Relaxed surfaces of ScSe (P63/mmc)

Miller indices refer to the conventional cell with roughly a = 3.8 Å, c = 12.9 Å. A slab's termination, or an adsorbate's site, needn't be the most stable one. Unless it was free, the lattice is the bulk crystal's, which may come from another functional.

A (10-10) slab (16 Sc and 16 Se atoms), relaxed in r2SCAN:
32
Lattice="3.82 0 0 0 12.8998 0 0 0 29.2357" pbc="T T F"
Se 1.91 3.225 7.618
Sc 0 1.658 8.796
Sc 0 4.792 8.796
Se 1.91 6.599 9.45
Se 1.91 12.751 9.45
Se 0 3.225 10.91
Sc 0 7.824 10.871
Sc 0 11.525 10.871
Se 1.91 9.675 11.731
Sc 1.91 1.439 11.798
Sc 1.91 5.01 11.798
Se 0 0.06 13.032
Se 0 6.39 13.032
Sc 1.91 8.011 13.972
Sc 1.91 11.339 13.972
Se 1.91 3.225 14.097
Se 0 9.675 15.139
Sc 0 1.561 15.264
Sc 0 4.889 15.264
Se 1.91 6.51 16.203
Se 1.91 12.84 16.203
Sc 0 7.889 17.438
Sc 0 11.46 17.438
Se 0 3.225 17.505
Se 1.91 9.675 18.326
Sc 1.91 1.375 18.365
Sc 1.91 5.075 18.365
Se 0 0.149 19.786
Se 0 6.301 19.786
Sc 1.91 8.108 20.44
Sc 1.91 11.242 20.44
Se 0 9.675 21.617

A (10-11) slab (16 Sc and 16 Se atoms), relaxed in r2SCAN with the first 15 atoms held:
32
Lattice="3.82 0 0 1.91 13.3172 0 0 0 28.8957" pbc="T T F"
Se 1.91 8.002 11.832
Se 3.82 4.604 12.099
Se 1.91 1.206 12.366
Sc 1.91 12.593 13.01
Sc 1.91 5.798 13.544
Se 3.82 10.852 13.701
Sc 3.82 2.589 13.859
Sc 1.91 9.11 14.393
Se 3.82 7.18 15.037
Se 1.91 3.782 15.304
Se 3.82 0.384 15.571
Sc 3.82 11.771 16.214
Sc 3.82 4.976 16.748
Se 1.91 10.03 16.906
Sc 1.91 1.767 17.064
Sc 3.82 4.137 7.96
Se 1.91 5.8 8.706
Se 3.82 1.82 9.112
Sc 1.91 0.058 10.045
Se 1.91 11.533 10.295
Sc 1.91 3.463 10.449
Sc 3.82 6.541 10.387
Sc 3.82 9.973 11.292
Sc 3.82 8.347 17.68
Se 1.91 6.429 18.105
Se 3.82 2.903 18.618
Se 3.82 12.841 18.743
Sc 1.91 11.028 19.259
Sc 1.91 4.406 19.772
Se 3.82 9.389 20.325
Sc 1.91 7.463 20.531
Se 3.82 5.652 21.297

A (20-21) slab (28 Sc and 28 Se atoms), relaxed in r2SCAN with the first 27 atoms held:
56
Lattice="3.82 0 0 1.91 26.0108 0 0 0 28.6284" pbc="T T F"
Sc 3.82 20.134 11.664
Sc 1.91 13.596 11.937
Se 3.82 5.556 12.018
Sc 3.82 23.526 12.099
Sc 1.91 16.988 12.372
Se 1.91 2.217 12.701
Se 3.82 11.953 12.838
Se 1.91 21.69 12.975
Sc 1.91 6.918 13.304
Sc 3.82 0.381 13.578
Sc 1.91 10.31 13.739
Se 3.82 18.351 13.659
Sc 3.82 3.773 14.013
Se 1.91 15.012 14.342
Se 3.82 24.749 14.479
Se 3.82 8.474 14.616
Sc 1.91 19.713 14.945
Sc 3.82 13.176 15.218
Se 1.91 5.135 15.299
Sc 1.91 23.105 15.38
Sc 3.82 16.568 15.653
Se 3.82 1.796 15.983
Se 1.91 11.533 16.12
Se 3.82 21.269 16.256
Sc 3.82 6.498 16.586
Se 1.91 17.93 16.94
Sc 3.82 25.971 16.859
Se 1.91 15.845 7.929
Sc 3.82 4.599 7.958
Se 1.91 6.341 8.49
Sc 3.82 14.14 8.901
Sc 3.82 17.245 9.302
Se 3.82 2.437 9.382
Se 1.91 12.283 9.369
Sc 3.82 7.271 10.071
Se 1.91 18.924 10.222
Sc 1.91 0.81 10.524
Sc 1.91 4.236 10.503
Sc 3.82 10.816 10.54
Se 1.91 25.024 10.995
Se 3.82 15.421 11.195
Se 1.91 8.92 11.292
Sc 3.82 9.959 17.093
Sc 1.91 3.423 17.235
Se 3.82 14.561 17.6
Se 1.91 8.101 17.753
Se 1.91 24.418 17.967
Sc 3.82 19.453 18.099
Sc 1.91 12.814 18.331
Sc 3.82 22.559 18.524
Se 3.82 4.588 18.732
Se 1.91 20.848 19.489
Sc 1.91 6.287 19.646
Se 3.82 11.315 19.592
Sc 1.91 9.423 20.029
Se 3.82 7.712 20.998

A (10-12) slab (16 Sc and 16 Se atoms), relaxed in r2SCAN:
32
Lattice="3.82 0 0 0 14.4977 0 0 0 27.0762" pbc="T T F"
Sc 0 3.043 7.874
Se 0 0.576 8.578
Se 0 11.312 8.863
Se 1.91 4.414 8.978
Sc 1.91 13.162 9.129
Se 0 7.656 9.607
Sc 1.91 9.557 9.609
Sc 1.91 1.872 10.25
Sc 0 5.091 10.706
Sc 0 11.848 11.649
Se 1.91 13.866 11.65
Se 0 2.69 12.018
Sc 0 8.104 12.243
Se 1.91 10.009 12.162
Se 1.91 6.092 12.532
Sc 0 0.349 13.399
Sc 1.91 3.58 13.677
Se 0 12.335 14.544
Sc 1.91 10.323 14.833
Se 0 8.418 14.914
Se 1.91 1.239 15.059
Se 0 4.561 15.426
Sc 1.91 6.579 15.427
Sc 1.91 13.336 16.37
Sc 0 2.057 16.826
Sc 0 8.869 17.467
Se 1.91 10.771 17.469
Sc 0 5.265 17.947
Se 0 14.013 18.098
Se 1.91 7.114 18.213
Se 1.91 3.353 18.498
Sc 1.91 0.885 19.203
